Relaxed point defects in CaBiO3 (P21/c)

Each is one defect in a periodic cell, named by the atoms that it adds and removes. Nearby atoms may have rearranged, and its site needn't be the most stable one. Unless it was free, the lattice is the bulk crystal's, which may come from another functional.

O in place of one Bi atom (Bi15Ca16O49, charge +1), loosely relaxed in r2SCAN:
80
Lattice="-11.4876 0 -0.0227 -5.712 6.015 8.3057 5.712 6.015 -8.3057" pbc="T T T"
Ca -3.029 5.71 -6.476
Ca 3.215 5.658 -6.377
O 0.695 6.227 -6.235
O -5.123 6.356 -6.023
O -1.699 7.058 -4.802
O -6.857 4.169 -4.705
O -1.026 4.011 -4.575
O -7.57 6.994 -4.504
Bi -0.029 5.904 -4.181
Bi -2.873 8.994 -4.152
Bi -5.731 6.023 -4.112
Bi 2.796 9.019 -4.117
O -4.013 4.753 -3.564
O 1.158 7.532 -3.597
O 1.657 4.591 -3.511
O -4.605 7.649 -3.328
Ca -8.629 6.297 -2.359
O -7.891 2.647 -2.168
Ca -0.072 3.07 -2.232
O -0.728 5.52 -2.209
O -6.431 5.558 -2.183
O -2.355 2.658 -2.081
Ca -5.613 3.319 -2.052
Ca -2.9 6.339 -2.026
O -2.139 8.731 -1.96
Ca -5.614 9.354 -2.022
O -7.845 8.556 -1.929
Ca 0.064 10.004 -1.327
O -4.603 1.748 -0.556
O -10.248 2.215 -0.564
O -3.946 4.772 -0.6
O -4.038 10.761 -0.553
O -9.159 5.159 -0.361
O -4.655 7.945 -0.375
O -9.468 10.795 -0.292
O -10.459 8.112 -0.241
Bi -8.511 3.165 -0.082
Bi -11.408 6.017 -0.11
Bi -5.774 5.972 -0.005
Bi -8.55 8.985 0.027
Bi -2.874 8.98 0.017
Bi -5.801 11.996 0.006
Bi -2.955 3.02 0.065
O -6.563 3.822 0.226
O -7.596 1.204 0.426
O -1.874 7.131 0.402
O -1.225 4.179 0.495
O -1.914 1.359 0.596
O -1.263 10.115 0.584
O -6.813 10.162 0.582
O -7.488 7.372 0.8
Ca -11.457 2.386 1.452
O -9.257 3.372 1.908
O -3.735 3.431 2.034
Ca -2.615 5.626 1.996
Ca -5.787 8.642 2.047
Ca -11.533 8.7 1.993
Ca -5.892 2.55 2.061
Ca -8.646 5.732 2.105
O -4.847 6.396 2.105
O -3.548 9.373 2.113
O -10.848 6.388 2.164
O -9.267 9.386 2.156
O -6.878 4.365 3.21
O -13.158 7.312 3.46
O -12.679 4.343 3.55
O -7.41 7.265 3.588
Bi -5.679 5.927 3.962
Bi -14.31 8.987 4.112
Bi -8.607 9.008 4.142
Bi -11.52 6.004 4.151
O -4.524 7.719 4.635
O -9.806 4.861 4.7
O -10.323 7.774 4.707
O -4.163 4.799 4.914
O -6.696 5.709 5.86
O -12.194 5.708 6.208
Ca -8.835 6.398 6.314
Ca -14.803 6.449 6.489
O -5.812 6.372 6.792

O in place of one Bi atom (Bi15Ca16O49, charge +3), loosely relaxed in r2SCAN:
80
Lattice="-11.4876 0 -0.0227 -5.712 6.015 8.3057 5.712 6.015 -8.3057" pbc="T T T"
Bi -0.045 6.023 -8.219
O -5.487 6.316 -6.478
O 0.843 6.33 -6.151
Ca 3.322 5.649 -6.045
Ca -3.417 5.908 -5.692
O -1.598 7.133 -4.767
O -6.94 4.035 -4.643
O -0.899 3.996 -4.556
O -7.688 7.335 -4.612
Bi 0.032 5.968 -4.214
Bi 2.775 9.015 -4.16
Bi -2.913 9.052 -4.089
O -4.352 7.187 -3.901
O -5.128 8.456 -3.794
O -3.767 4.677 -3.667
O 1.798 4.834 -3.698
O 1.047 7.819 -3.57
Ca -5.696 3.654 -2.6
Ca -8.439 6.304 -2.356
Ca 0.112 3.356 -2.202
O -0.695 5.667 -2.223
O -2.157 2.571 -2.12
O -7.906 2.686 -2.095
Ca -3.078 6.279 -2.113
O -8.088 8.686 -2.053
Ca 0.095 9.267 -1.966
O -6.334 5.717 -1.864
O -2.158 8.546 -1.919
Ca -5.817 9.288 -1.793
O -10.319 1.67 -0.812
O -9.715 4.694 -0.745
O -9.812 10.77 -0.663
O -4.589 1.845 -0.628
O -4.035 10.59 -0.645
O -4.607 7.738 -0.459
O -3.931 4.837 -0.414
O -10.417 7.946 -0.263
Bi -8.648 2.993 -0.06
Bi -2.921 2.954 -0.019
Bi -0.005 5.953 -0.037
Bi -8.647 9.034 0.037
Bi -2.858 8.97 0.038
Bi -5.776 5.938 0.056
O -1.954 1.025 0.287
O -6.826 10.023 0.33
O -1.195 4.029 0.494
O -1.139 10.198 0.535
O -7.548 1.296 0.566
O -7.499 7.223 0.58
O -6.981 4.26 0.682
O -1.761 7.3 0.714
O -9.388 3.255 1.923
O -5.056 6.309 2.004
Ca -5.819 8.623 2.012
Ca -5.935 2.634 2.104
O -3.628 3.316 2.058
Ca -8.565 5.614 2.146
Ca -2.758 5.628 2.058
O -10.868 6.282 2.117
Ca -11.496 8.667 2.053
O -3.557 9.354 2.053
O -9.229 9.484 2.078
Ca -11.633 2.531 2.358
O -12.746 4.316 3.525
O -6.852 4.256 3.512
O -7.474 7.319 3.474
O -13.309 7.074 3.762
Bi -11.455 6.003 4.135
Bi -5.764 5.966 4.144
Bi -8.513 8.983 4.14
Bi -2.837 8.984 4.118
O -10.43 7.947 4.413
O -9.555 5.163 4.47
O -4.496 7.829 4.573
O -3.985 4.724 4.675
O -12.07 5.652 6.126
Ca -14.361 6.329 6.117
O -6.5 5.538 6.289
Ca -8.744 6.302 6.385
Bi -5.754 6.015 8.194

O in place of one Bi atom (Bi15Ca16O49, charge -1), loosely relaxed in r2SCAN:
80
Lattice="-11.4876 0 -0.0227 -5.712 6.015 8.3057 5.712 6.015 -8.3057" pbc="T T T"
Ca -3.502 5.948 -6.933
Ca 3.473 5.69 -6.442
O -5.486 6.425 -6.053
O 0.811 6.316 -6.047
O -1.667 7.176 -4.808
O -6.749 4.148 -4.694
O -1.033 4.029 -4.56
O -7.729 6.864 -4.401
Bi -2.932 3.078 -4.215
Bi -5.813 6.004 -4.088
Bi -0.049 6.003 -4.124
Bi 2.744 8.927 -4.102
Bi -2.773 9.047 -4.123
O -4.054 4.755 -3.528
O 1.492 4.689 -3.39
O -4.641 7.674 -3.445
O 1.04 7.626 -3.317
Ca -0.121 3.266 -2.296
Ca -8.678 6.244 -2.257
O -2.341 2.701 -2.151
O -0.922 5.566 -2.237
O -7.975 2.642 -2.056
Ca -5.694 3.279 -2.08
O -6.431 5.553 -2.125
Ca -3.062 6.387 -2.074
Ca -5.647 9.281 -1.957
O -7.844 8.446 -1.938
O -1.995 8.542 -1.906
Ca 0.111 9.847 -1.478
O -3.923 10.704 -0.764
O -4.553 1.791 -0.618
O -10.279 0.94 -0.516
O -3.903 4.833 -0.544
O -4.48 7.787 -0.525
O -9.322 10.716 -0.549
O -10.504 2.386 -0.426
O -9.249 5.085 -0.265
O -10.403 8.112 -0.158
Bi -0.036 6.093 -0.093
Bi -2.96 3.043 0.014
Bi -8.49 3.124 -0.039
Bi -8.48 8.941 0.025
Bi -2.826 9.007 -0.008
Bi -5.758 5.955 0.073
Bi -5.684 11.915 0.066
O -6.536 3.842 0.217
O -6.604 9.868 0.351
O -7.566 1.273 0.497
O -1.27 4.272 0.515
O -1.156 10.122 0.509
O -1.814 1.471 0.576
O -1.777 7.27 0.731
O -7.541 7.291 0.864
Ca -11.576 2.656 1.75
O -3.617 9.467 1.922
Ca -5.892 2.543 2.002
O -9.257 3.268 1.992
O -3.725 3.388 1.998
Ca -11.509 8.705 1.974
Ca -2.712 5.598 2.079
Ca -8.714 5.699 2.149
O -10.914 6.38 2.12
Ca -5.798 8.612 2.125
O -9.251 9.561 2.1
O -4.944 6.387 2.224
O -6.884 4.389 3.136
O -12.512 4.149 3.478
O -7.569 7.294 3.628
O -13.323 6.977 3.793
Bi -11.531 5.926 4.105
Bi -5.803 5.941 4.126
Bi -2.906 9.019 4.104
O -9.699 4.99 4.476
O -10.384 7.867 4.564
O -4.753 7.699 4.713
O -4.183 4.784 4.841
O -6.792 5.487 5.844
O -12.111 5.591 6.131
Ca -14.433 6.326 6.142
Ca -8.776 6.408 6.155

O in place of one Bi atom (Bi15Ca16O49, charge -3), loosely relaxed in r2SCAN:
80
Lattice="-11.4876 0 -0.0227 -5.712 6.015 8.3057 5.712 6.015 -8.3057" pbc="T T T"
Ca -3.616 5.94 -7.066
Ca 3.498 5.667 -6.424
O 0.883 6.338 -6.033
O -5.492 6.458 -6.012
O -6.724 4.147 -4.774
O -1.632 7.165 -4.796
O -0.879 4.068 -4.604
O -7.762 6.827 -4.375
Bi -2.941 3.133 -4.263
Bi -0.011 5.982 -4.132
Bi 2.763 8.919 -4.137
Bi -2.775 9.034 -4.146
Bi -5.832 6.003 -4.044
O -4.16 4.847 -3.449
O -4.696 7.714 -3.435
O 1.547 4.723 -3.315
O 1.016 7.673 -3.32
Ca -0.123 3.239 -2.362
O -0.911 5.565 -2.228
Ca -8.723 6.304 -2.182
O -6.545 5.516 -2.116
Ca -3.065 6.38 -2.074
O -7.956 2.622 -2.041
O -2.296 2.69 -1.99
Ca -5.656 3.286 -2.041
Ca -5.648 9.301 -1.972
O -7.815 8.452 -1.936
O -2.002 8.518 -1.916
Ca 0.132 9.717 -1.614
O -3.911 10.733 -0.773
O -9.348 10.71 -0.696
O -10.317 1 -0.597
O -4.56 1.802 -0.546
O -3.891 4.853 -0.5
O -4.472 7.799 -0.526
O -10.519 2.446 -0.429
O -10.368 8.045 -0.257
O -9.22 5.094 -0.214
Bi -0.037 6.057 -0.067
Bi -2.924 3.034 0.031
Bi -8.481 3.128 -0.034
Bi -8.486 8.98 0.013
Bi -2.814 9.023 -0.027
Bi -5.774 5.965 0.067
Bi -5.689 11.913 0.063
O -6.527 3.84 0.229
O -6.585 9.859 0.342
O -1.124 10.127 0.444
O -7.595 1.27 0.521
O -1.281 4.299 0.61
O -1.807 1.503 0.743
O -1.759 7.288 0.733
O -7.567 7.329 0.902
Ca -11.568 2.681 1.807
Ca -11.48 8.739 1.89
O -3.586 9.465 1.911
O -9.311 9.662 1.91
Ca -5.869 2.513 1.995
O -9.265 3.27 1.99
O -3.73 3.406 2.016
Ca -2.734 5.609 2.075
O -10.908 6.425 2.15
Ca -5.772 8.598 2.128
Ca -8.711 5.709 2.186
O -4.94 6.368 2.188
O -6.87 4.315 3.116
O -12.489 4.149 3.526
O -7.487 7.174 3.661
O -13.408 6.909 3.833
Bi -5.826 5.915 4.098
Bi -11.546 5.967 4.149
Bi -2.874 9.038 4.117
O -9.709 4.977 4.469
O -4.734 7.678 4.685
O -10.52 7.752 4.706
O -4.187 4.75 4.773
O -6.778 5.411 5.841
Ca -14.469 6.324 6.065
Ca -8.743 6.428 6.1
O -12.161 5.549 6.162

Ca in place of one Bi atom (Bi39Ca41O120, charge -1), relaxed in r2SCAN:
200
Lattice="-11.4558 6.015 8.2943 -11.5195 6.015 -8.3397 -5.712 -12.03 8.3057" pbc="T T T"
O -12.506 4.234 -4.812
O -13.239 1.088 -4.69
Bi -14.371 3.013 -4.196
Bi -8.625 3.014 -4.177
O -15.525 4.907 -3.656
O -9.77 4.918 -3.657
O -10.475 1.754 -3.517
O -16.227 7.778 -3.542
O -12.252 -0.408 -2.214
Ca -14.463 0.353 -2.155
O -18.001 5.607 -2.231
O -12.24 5.607 -2.217
Ca -14.451 6.365 -2.167
Ca -8.718 0.353 -2.141
Ca -17.139 3.362 -2.074
Ca -11.396 3.36 -2.065
O -13.603 2.596 -1.994
O -7.855 2.593 -1.967
O -19.346 8.607 -2.007
O -15.376 -1.24 -0.675
O -9.628 -1.245 -0.671
O -15.365 4.775 -0.682
O -9.629 4.768 -0.664
O -21.121 10.767 -0.66
O -16.078 -4.106 -0.52
O -16.09 1.925 -0.544
O -10.349 1.919 -0.527
O -4.617 1.921 -0.508
O -16.088 7.932 -0.548
Bi -14.377 -3.017 -0.029
Bi -8.614 -3.007 -0.016
Bi -17.229 0 -0.038
Bi -11.486 0 -0.022
Bi -5.736 0 -0.009
Bi -20.101 3.009 -0.039
Bi -14.356 3.011 -0.033
Bi -8.613 3.007 -0.011
Bi -17.225 6.018 -0.04
Bi -11.485 6.015 -0.021
Bi -20.1 9.041 -0.045
O -18.383 -1.895 0.464
O -12.641 -1.916 0.477
O -6.883 -1.92 0.498
O -18.368 4.1 0.471
O -12.621 4.098 0.476
O -13.326 -4.759 0.631
O -13.341 1.248 0.622
O -7.601 1.247 0.645
O -19.087 1.251 0.617
O -19.081 7.27 0.603
Ca -17.32 -3.4 1.932
O -15.111 -2.592 1.941
O -9.372 -2.593 1.947
O -20.856 3.426 1.926
O -15.107 3.422 1.932
O -9.371 3.422 1.949
O -20.831 9.424 1.941
Ca -11.585 -3.356 2.009
Ca -5.825 -3.357 2.024
O -3.622 -2.59 1.959
Ca -17.312 2.659 2
Ca -11.576 2.66 2.008
Ca -5.833 2.654 2.031
Ca -23.054 8.704 1.956
Ca -17.321 8.671 1.998
Ca -14.304 -6.349 2.067
Ca -19.995 -0.354 2.078
Ca -14.249 -0.352 2.093
Ca -8.507 -0.35 2.111
Ca -2.711 -0.342 2.069
Ca -19.993 5.674 2.08
Ca -14.249 5.667 2.094
O -22.201 6.439 2.149
O -16.49 -5.608 2.18
O -10.715 -5.599 2.173
O -16.457 0.414 2.157
O -10.712 0.419 2.18
O -4.95 0.409 2.182
O -16.458 6.427 2.16
O -12.481 -7.781 3.482
O -18.216 -1.776 3.454
O -12.482 -1.753 3.486
O -6.741 -1.762 3.494
O -23.966 4.259 3.465
O -18.224 4.253 3.474
O -12.492 4.261 3.459
O -18.975 -4.95 3.648
O -13.215 -4.932 3.616
O -7.462 -4.926 3.637
O -18.947 1.083 3.612
O -13.203 1.093 3.618
O -7.449 1.091 3.633
O -18.939 7.104 3.611
Bi -17.207 -6.011 4.114
Bi -11.48 -6.014 4.132
Bi -20.079 -3.01 4.111
Bi -14.353 -3.011 4.127
Bi -8.601 -3.009 4.143
Bi -22.968 0.003 4.121
Bi -17.212 -0.01 4.118
Bi -11.47 0.011 4.144
Bi -5.716 -0.002 4.142
Bi -20.083 3.009 4.119
Bi -14.329 3.011 4.134
Bi -22.955 6.023 4.111
Bi -17.206 6.015 4.128
Bi -5.73 -6.022 4.152
Bi -8.608 3.011 4.152
Bi -11.477 6.011 4.151
O -21.235 -1.091 4.632
O -15.479 -1.092 4.643
O -21.222 4.926 4.625
O -15.47 4.931 4.639
O -9.717 4.942 4.634
O -9.745 -7.101 4.65
O -9.736 -1.083 4.652
O -16.191 -4.26 4.802
O -10.463 -4.252 4.788
O -4.718 -4.26 4.8
O -21.944 1.763 4.769
O -16.2 1.754 4.775
O -10.468 1.775 4.814
O -16.2 7.779 4.78
O -12.226 -6.426 6.101
O -6.485 -6.439 6.113
O -23.733 -0.408 6.082
O -17.969 -0.417 6.084
O -12.228 -0.414 6.104
O -17.967 5.601 6.089
O -12.201 5.61 6.084
Ca -14.435 -5.666 6.17
Ca -8.693 -5.672 6.181
Ca -22.853 -2.654 6.234
Ca -25.971 0.344 6.199
Ca -20.175 0.35 6.152
Ca -14.434 0.354 6.17
Ca -8.688 0.354 6.185
Ca -22.86 3.357 6.239
Ca -14.387 6.352 6.183
O -7.849 -9.425 6.328
Ca -11.362 -8.671 6.264
Ca -5.627 -8.701 6.303
O -19.313 -3.419 6.314
O -13.576 -3.423 6.331
O -7.828 -3.425 6.336
Ca -17.108 -2.66 6.253
Ca -11.371 -2.658 6.263
O -25.064 2.593 6.302
O -19.311 2.594 6.315
O -13.571 2.592 6.322
Ca -17.099 3.357 6.252
Ca -11.365 3.404 6.332
O -21.081 -1.246 7.62
O -15.343 -1.248 7.639
O -9.597 -1.249 7.647
O -15.358 4.761 7.624
O -9.605 -7.271 7.656
O -16.062 -4.097 7.786
O -10.315 -4.099 7.791
O -21.8 1.921 7.764
O -16.044 1.918 7.785
O -10.308 1.907 7.81
Ca -5.714 -12.027 8.306
Bi -8.583 -9.039 8.311
Bi -11.458 -6.017 8.302
Bi -20.068 -3.006 8.275
Bi -14.327 -3.01 8.295
Bi -22.946 0 8.272
Bi -17.197 0 8.285
Bi -11.457 0.003 8.3
Bi -14.308 3.021 8.291
O -12.595 -7.93 8.812
O -24.062 -1.922 8.768
O -18.334 -1.918 8.79
O -12.594 -1.923 8.806
O -12.608 4.11 8.785
O -7.557 -10.755 8.944
O -19.054 -4.768 8.927
O -13.317 -4.773 8.945
O -19.055 1.246 8.933
O -13.31 1.242 8.938
O -20.826 -2.594 10.233
O -9.344 -8.603 10.27
Ca -17.287 -3.36 10.327
Ca -11.545 -3.361 10.335
O -15.08 -2.595 10.255
Ca -14.229 -6.365 10.426
Ca -19.965 -0.353 10.403
Ca -14.22 -0.352 10.417
O -16.44 -5.608 10.485
O -10.684 -5.605 10.494
O -16.431 0.41 10.479
O -12.459 -7.777 11.807
O -18.206 -1.755 11.78
O -18.914 -4.917 11.922
O -13.161 -4.909 11.921
Bi -20.057 -3.01 12.44
Bi -14.313 -3.014 12.458
O -15.448 -1.089 12.955
O -16.176 -4.237 13.078
